Relaxed structures from a DFT study of the ligand transfer F* + Si(CH3)4 → CH3* + SiF(CH3)3, which hands CH3 to a top In atom (originally bonded to 3 O and 3 F) on fluorinated bixbyite In2O3(111), with 3.4 F per nm²

They can include metastable forms and reference structures, such as a clean host or a free molecule. Learned potentials proposed many of the starting structures, and made any amorphous part.

A slab (C4F12H12In48O66Si), relaxed in r2SCAN+rVV10 with the first 43 atoms held:
143
Lattice="14.3236 0 0 -7.1618 12.4046 0 0 0 27.5" pbc="T T F"
F 4.151 0.143 6.001
F 12.12 3.526 6
F 5.206 8.733 6
F -0.077 6.39 6.285
F 1.662 9.144 6.285
F -1.592 9.274 6.285
O 3.451 6.006 6.653
O -3.689 6.41 6.653
O 0.23 12.391 6.653
O 8.844 3.03 6.839
O 5.36 3.228 6.839
O 7.274 6.145 6.839
O 10.521 0.148 6.889
O 2.026 3.216 6.889
O 8.93 9.039 6.889
In -1.907 5.341 7.19
In 3.485 8.084 7.189
In -1.586 11.382 7.19
In 3.672 1.929 7.34
In 7.034 1.99 7.258
In 10.812 2.217 7.339
In 9.079 5.097 7.258
In 5.366 5.315 7.258
In 6.993 8.256 7.339
In -0.003 8.269 7.433
In 1.715 5.209 7.535
In -3.512 8.311 7.535
In 1.789 11.287 7.535
In 0.351 2.24 7.654
In -5.401 10.977 7.653
In 5.042 11.591 7.654
O 1.878 0.639 7.798
O 12.827 1.309 7.797
O 6.772 10.455 7.797
O -0.246 4.362 8.107
O 3.502 10.012 8.106
O -3.265 10.432 8.107
O 5.278 0.785 8.201
O 11.001 4.179 8.202
O 5.2 7.438 8.201
O -1.668 7.31 8.318
O 1.661 7.307 8.317
O -0.001 10.191 8.318
O 7.312 2.249 9.328
O 5.446 4.946 9.33
O 8.719 5.212 9.329
O 10.554 1.847 9.533
O 3.48 2.339 9.537
O 7.444 8.217 9.533
O 1.934 4.873 9.707
O -3.912 8.292 9.709
O 1.972 11.643 9.706
O 0.293 2.02 9.835
O -5.561 11.137 9.835
O 5.26 11.648 9.832
In 12.537 1.352 10.15
In 6.877 10.182 10.149
In 2.059 0.867 10.156
In 5.42 1.285 10.209
In 10.498 4.054 10.21
In 5.56 7.063 10.209
In 0.002 4.138 10.314
In -3.582 10.333 10.316
In 3.573 10.336 10.312
In 7.16 4.135 10.368
In 8.759 1.206 10.459
In 3.822 4.214 10.467
In 1.782 6.92 10.47
In 8.896 6.984 10.463
In -2.062 7.4 10.473
In 0.273 10.488 10.471
O -0.296 6.251 10.79
O 1.892 9.023 10.789
O -1.607 9.536 10.794
O -1.925 3.396 10.932
O 5.177 9.036 10.929
O -3.263 12.372 10.932
O 6.884 0.048 11.118
O 10.842 5.937 11.127
O 3.758 6.42 11.128
O 5.598 3.041 11.379
O 8.888 3.33 11.378
O 6.992 6.033 11.38
O 1.663 0.966 12.304
O 12.644 0.955 12.289
O 7.158 10.474 12.289
O 9.13 0.848 12.459
O 0.259 3.933 12.518
O 3.327 4.074 12.468
O 9.022 7.482 12.461
O -3.89 10.221 12.531
O 3.626 10.659 12.516
O 1.488 6.967 12.831
O -1.873 7.633 12.832
O 0.381 10.209 12.828
In -0.354 6.033 12.976
In 2.111 9.081 12.975
In -1.76 9.696 12.982
In -1.704 3.058 13.1
In 5.36 9.396 13.097
In -3.66 12.353 13.101
In 7.15 12.402 13.148
In 7.343 0.016 13.314
In 3.499 6.043 13.325
In 10.643 6.348 13.324
In 10.842 0.183 13.443
In 8.735 9.294 13.442
In 1.898 2.921 13.456
In 8.965 2.961 13.459
In 5.245 3.164 13.459
In 7.277 6.282 13.462
O -2.025 5.055 13.746
O 3.792 8.123 13.748
O -1.761 11.644 13.717
O 7.061 2.119 13.87
O 8.96 5.055 13.873
O 5.463 5.235 13.874
O 3.676 1.841 14.009
O 10.893 2.257 14.006
O 6.917 8.305 14.01
F 0.026 1.891 14.309
F -5.6 11.402 14.324
F 5.498 11.512 14.324
F -4.16 8.114 14.648
F 1.958 11.923 14.64
F 2.182 4.743 14.651
H -3.74 10.515 15.73
H 1.447 0.813 16.119
H -2.46 11.6 16.288
C -3.252 10.925 16.619
H 2.931 1.609 16.655
C 2.09 0.993 16.983
H 7.857 10.444 17.025
H -2.785 10.082 17.136
H 1.508 1.57 17.706
Si -4.496 11.779 17.734
C -5.968 10.648 17.977
H 8.658 9.688 18.403
H 7.614 11.089 18.648
H 4.36 0.373 19.253
C -3.674 12.132 19.38
H -3.337 11.211 19.861
H 2.802 0.229 20.067

A slab (C4F12H12In48O66Si), relaxed in r2SCAN+rVV10 with the first 43 atoms held:
143
Lattice="14.3236 0 0 -7.1618 12.4046 0 0 0 27.5" pbc="T T F"
F 4.151 0.143 6.001
F 12.12 3.526 6
F 5.206 8.733 6
F -0.077 6.39 6.285
F 1.662 9.144 6.285
F -1.592 9.274 6.285
O 3.451 6.006 6.653
O -3.689 6.41 6.653
O 0.23 12.391 6.653
O 8.844 3.03 6.839
O 5.36 3.228 6.839
O 7.274 6.145 6.839
O 10.521 0.148 6.889
O 2.026 3.216 6.889
O 8.93 9.039 6.889
In -1.907 5.341 7.19
In 3.485 8.084 7.189
In -1.586 11.382 7.19
In 3.672 1.929 7.34
In 7.034 1.99 7.258
In 10.812 2.217 7.339
In 9.079 5.097 7.258
In 5.366 5.315 7.258
In 6.993 8.256 7.339
In -0.003 8.269 7.433
In 1.715 5.209 7.535
In -3.512 8.311 7.535
In 1.789 11.287 7.535
In 0.351 2.24 7.654
In -5.401 10.977 7.653
In 5.042 11.591 7.654
O 1.878 0.639 7.798
O 12.827 1.309 7.797
O 6.772 10.455 7.797
O -0.246 4.362 8.107
O 3.502 10.012 8.106
O -3.265 10.432 8.107
O 5.278 0.785 8.201
O 11.001 4.179 8.202
O 5.2 7.438 8.201
O -1.668 7.31 8.318
O 1.661 7.307 8.317
O -0.001 10.191 8.318
O 7.311 2.248 9.328
O 5.446 4.946 9.33
O 8.718 5.211 9.329
O 10.554 1.847 9.534
O 3.48 2.338 9.536
O 7.443 8.218 9.534
O 1.933 4.873 9.708
O -3.912 8.292 9.708
O 1.974 11.644 9.706
O 0.292 2.022 9.833
O -5.561 11.136 9.835
O 5.261 11.649 9.833
In 2.06 0.867 10.154
In 5.419 1.283 10.21
In 12.538 1.353 10.151
In 10.495 4.053 10.209
In 5.56 7.064 10.209
In 6.879 10.183 10.152
In -0.001 4.139 10.313
In -3.582 10.333 10.316
In 3.575 10.337 10.312
In 7.158 4.133 10.368
In 8.758 1.206 10.46
In 3.822 4.213 10.465
In 1.782 6.921 10.471
In 8.896 6.984 10.462
In -2.064 7.4 10.471
In 0.275 10.488 10.469
O -0.298 6.252 10.791
O 1.896 9.024 10.788
O -1.604 9.534 10.79
O -1.927 3.397 10.931
O 5.179 9.038 10.931
O -3.263 12.37 10.937
O 6.885 0.047 11.117
O 10.841 5.936 11.127
O 3.758 6.42 11.128
O 5.597 3.039 11.381
O 8.886 3.33 11.379
O 6.993 6.032 11.378
O 1.661 0.973 12.293
O 12.647 0.961 12.293
O 7.16 10.477 12.296
O 9.13 0.849 12.461
O 0.253 3.934 12.517
O 3.329 4.073 12.466
O 9.024 7.484 12.46
O -3.887 10.211 12.53
O 3.627 10.662 12.517
O 1.487 6.969 12.827
O -1.878 7.634 12.837
O 0.384 10.21 12.824
In -0.356 6.036 12.976
In 2.112 9.082 12.973
In -1.756 9.698 12.974
In -1.707 3.061 13.1
In 5.359 9.399 13.1
In -3.666 12.347 13.112
In 14.316 0.004 13.152
In 7.341 0.016 13.315
In 3.5 6.043 13.323
In 10.639 6.345 13.321
In 10.842 0.184 13.445
In 1.894 2.921 13.443
In 8.733 9.299 13.443
In 8.961 2.96 13.46
In 5.238 3.158 13.462
In 7.275 6.277 13.457
O -2.027 5.057 13.748
O 3.791 8.123 13.748
O -1.762 11.643 13.718
O 7.058 2.118 13.874
O 8.958 5.054 13.874
O 5.46 5.23 13.875
O 3.662 1.84 14.019
O 10.891 2.259 14.008
O 6.914 8.298 14.001
F 0.048 1.889 14.322
F -5.569 11.435 14.302
F 5.499 11.515 14.324
F 2.178 4.751 14.641
F 1.956 11.922 14.639
F -4.187 8.101 14.664
H -3.426 10.203 15.624
H 7.856 9.376 16.253
H -3.705 11.842 16.252
C -3.432 10.82 16.527
H 7.644 11.057 16.759
H -2.409 10.848 16.911
C 7.96 10.067 17.096
H -4.072 7.739 17.261
Si -4.619 10.089 17.783
H 7.249 9.733 17.857
C -4.088 8.34 18.175
H -3.088 8.313 18.613
H 9.552 7.863 18.881
H -4.902 12.168 19.115
C -4.59 11.144 19.33
H -3.587 11.188 19.761
H -5.262 10.746 20.094

A slab (C4F12H12In48O66Si), relaxed in r2SCAN+rVV10 with the first 43 atoms held:
143
Lattice="14.3236 0 0 -7.1618 12.4046 0 0 0 27.5" pbc="T T F"
F 4.151 0.143 6.001
F 12.12 3.526 6
F 5.206 8.733 6
F -0.077 6.39 6.285
F 1.662 9.144 6.285
F -1.592 9.274 6.285
O 3.451 6.006 6.653
O -3.689 6.41 6.653
O 0.23 12.391 6.653
O 8.844 3.03 6.839
O 5.36 3.228 6.839
O 7.274 6.145 6.839
O 10.521 0.148 6.889
O 2.026 3.216 6.889
O 8.93 9.039 6.889
In -1.907 5.341 7.19
In 3.485 8.084 7.189
In -1.586 11.382 7.19
In 3.672 1.929 7.34
In 7.034 1.99 7.258
In 10.812 2.217 7.339
In 9.079 5.097 7.258
In 5.366 5.315 7.258
In 6.993 8.256 7.339
In -0.003 8.269 7.433
In 1.715 5.209 7.535
In -3.512 8.311 7.535
In 1.789 11.287 7.535
In 0.351 2.24 7.654
In -5.401 10.977 7.653
In 5.042 11.591 7.654
O 1.878 0.639 7.798
O 12.827 1.309 7.797
O 6.772 10.455 7.797
O -0.246 4.362 8.107
O 3.502 10.012 8.106
O -3.265 10.432 8.107
O 5.278 0.785 8.201
O 11.001 4.179 8.202
O 5.2 7.438 8.201
O -1.668 7.31 8.318
O 1.661 7.307 8.317
O -0.001 10.191 8.318
O 7.312 2.245 9.329
O 5.45 4.945 9.328
O 8.719 5.212 9.33
O 10.553 1.846 9.533
O 3.481 2.338 9.533
O 7.444 8.218 9.536
O 1.932 4.871 9.706
O -3.912 8.29 9.708
O 1.972 11.643 9.708
O 0.293 2.021 9.833
O -5.561 11.136 9.834
O 5.259 11.649 9.834
In 2.061 0.867 10.151
In 5.421 1.283 10.209
In 12.537 1.354 10.151
In 10.495 4.055 10.209
In 5.561 7.064 10.208
In 6.88 10.184 10.153
In 0 4.138 10.312
In -3.581 10.331 10.314
In 3.573 10.338 10.316
In 7.16 4.134 10.368
In 8.759 1.205 10.461
In 3.823 4.212 10.46
In 1.782 6.921 10.47
In 8.897 6.985 10.467
In -2.062 7.398 10.471
In 0.275 10.487 10.474
O -0.297 6.25 10.789
O 1.895 9.024 10.795
O -1.603 9.533 10.791
O -1.927 3.4 10.929
O 5.179 9.04 10.93
O -3.261 12.37 10.931
O 6.879 0.044 11.128
O 10.84 5.937 11.128
O 3.758 6.414 11.118
O 5.598 3.04 11.378
O 8.887 3.331 11.38
O 6.993 6.033 11.38
O 1.665 0.968 12.292
O 12.651 0.965 12.291
O 7.163 10.476 12.299
O 9.128 0.847 12.458
O 0.254 3.93 12.517
O 3.327 4.068 12.46
O 9.024 7.482 12.468
O -3.888 10.213 12.519
O 3.627 10.66 12.532
O 1.486 6.965 12.828
O -1.874 7.629 12.829
O 0.384 10.209 12.835
In -0.355 6.032 12.974
In 2.112 9.076 12.983
In -1.761 9.692 12.976
In -0.001 0.004 13.149
In -1.707 3.061 13.097
In 5.364 9.391 13.096
In -3.663 12.347 13.099
In 7.334 0.014 13.324
In 3.501 6.033 13.314
In 10.643 6.348 13.324
In 10.838 0.189 13.447
In 1.896 2.919 13.444
In 8.96 2.958 13.461
In 5.24 3.158 13.459
In 7.277 6.279 13.461
In 8.741 9.297 13.453
O -2.025 5.056 13.748
O 3.803 8.102 13.715
O -1.775 11.627 13.746
O 7.056 2.117 13.871
O 8.96 5.054 13.876
O 5.464 5.227 13.875
O 3.667 1.838 14.006
O 10.892 2.261 14.008
O 6.919 8.3 14.01
F 0.057 1.881 14.325
F -5.557 11.418 14.32
F 5.505 11.538 14.313
F 2.184 4.742 14.642
F -4.14 8.142 14.645
F 1.931 11.972 14.655
H 3.699 10.209 15.523
H 6.905 10.613 16.159
H 12.112 0.502 16.486
H 3.697 8.791 16.573
C 3.608 9.88 16.562
H 2.602 10.152 16.893
H 6.694 9.076 16.997
C 6.628 10.16 17.113
C 11.908 0.153 17.503
Si 4.91 10.697 17.64
H 10.902 0.485 17.771
H 7.376 10.464 17.85
H 12.612 0.663 18.164
C 4.619 10.169 19.413
H 4.731 9.088 19.526
H 3.613 10.434 19.747
H 5.33 10.648 20.091

A slab (CF11H3In48O66), relaxed in r2SCAN+rVV10 with the first 43 atoms held:
129
Lattice="14.3236 0 0 -7.1618 12.4046 0 0 0 27.5" pbc="T T F"
F 4.151 0.143 6.001
F 12.12 3.526 6
F 5.206 8.733 6
F -0.077 6.39 6.285
F 1.662 9.144 6.285
F -1.592 9.274 6.285
O 3.451 6.006 6.653
O -3.689 6.41 6.653
O 0.23 12.391 6.653
O 8.844 3.03 6.839
O 5.36 3.228 6.839
O 7.274 6.145 6.839
O 10.521 0.148 6.889
O 2.026 3.216 6.889
O 8.93 9.039 6.889
In -1.907 5.341 7.19
In 3.485 8.084 7.189
In -1.586 11.382 7.19
In 3.672 1.929 7.34
In 7.034 1.99 7.258
In 10.812 2.217 7.339
In 9.079 5.097 7.258
In 5.366 5.315 7.258
In 6.993 8.256 7.339
In -0.003 8.269 7.433
In 1.715 5.209 7.535
In -3.512 8.311 7.535
In 1.789 11.287 7.535
In 0.351 2.24 7.654
In -5.401 10.977 7.653
In 5.042 11.591 7.654
O 1.878 0.639 7.798
O 12.827 1.309 7.797
O 6.772 10.455 7.797
O -0.246 4.362 8.107
O 3.502 10.012 8.106
O -3.265 10.432 8.107
O 5.278 0.785 8.201
O 11.001 4.179 8.202
O 5.2 7.438 8.201
O -1.668 7.31 8.318
O 1.661 7.307 8.317
O -0.001 10.191 8.318
O 7.297 2.251 9.325
O 5.441 4.939 9.327
O 8.715 5.21 9.329
O 10.553 1.842 9.536
O 3.458 2.323 9.548
O 7.444 8.215 9.54
O 1.941 4.881 9.697
O -3.91 8.287 9.703
O 1.979 11.644 9.715
O 0.29 2.022 9.838
O -5.56 11.135 9.834
O 5.265 11.645 9.838
In 2.026 0.858 10.205
In 5.392 1.278 10.214
In 12.542 1.35 10.171
In 10.499 4.049 10.211
In 5.565 7.041 10.195
In 6.894 10.186 10.166
In -0.001 4.151 10.301
In -3.573 10.333 10.307
In 3.588 10.348 10.311
In 8.742 1.213 10.438
In 7.154 4.132 10.368
In 3.814 4.203 10.462
In 1.794 6.929 10.472
In 8.902 6.981 10.464
In -2.06 7.399 10.468
In 0.282 10.486 10.47
O -0.283 6.271 10.772
O 1.932 9.042 10.811
O -1.586 9.53 10.777
O -1.925 3.395 10.932
O 5.169 9.022 10.898
O -3.294 12.38 10.963
O 6.859 0.036 11.111
O 10.847 5.931 11.124
O 3.764 6.413 11.132
O 5.593 3.036 11.376
O 8.88 3.332 11.376
O 6.989 6.028 11.384
O 12.629 0.949 12.31
O 7.161 10.438 12.322
O 9.082 0.845 12.433
O 1.571 0.9 12.377
O 0.275 3.971 12.463
O 3.317 4.055 12.461
O 9.026 7.452 12.469
O -3.86 10.161 12.471
O 3.743 10.672 12.608
O 1.496 6.986 12.824
O -1.86 7.621 12.816
O 0.401 10.216 12.829
In -0.342 6.036 12.96
In 2.134 9.091 12.992
In 5.406 9.269 13.025
In -1.755 9.681 12.962
In -1.684 3.064 13.105
In -3.701 12.306 13.133
In 7.307 0.011 13.312
In 3.49 6.02 13.321
In 10.657 6.333 13.321
In 7.099 12.36 13.345
In 10.804 0.243 13.373
In 1.868 2.914 13.44
In 8.77 9.273 13.442
In 8.934 2.966 13.456
In 5.214 3.143 13.455
In 7.283 6.247 13.468
O -2.008 5.056 13.748
O 3.805 8.1 13.745
O -1.784 11.609 13.747
O 7.038 2.108 13.872
O 8.966 5.044 13.888
O 5.456 5.213 13.872
O 3.645 1.823 13.994
O 10.867 2.282 13.985
O 6.941 8.261 14.034
F 0.015 2.134 14.358
F -5.34 11.289 14.366
F 2.176 4.76 14.633
F -4.114 8.109 14.638
F 1.97 11.951 14.623
C 5.949 11.801 15.137
H 5.605 10.766 15.234
H 12.28 0.066 15.399
H 6.678 11.95 15.938
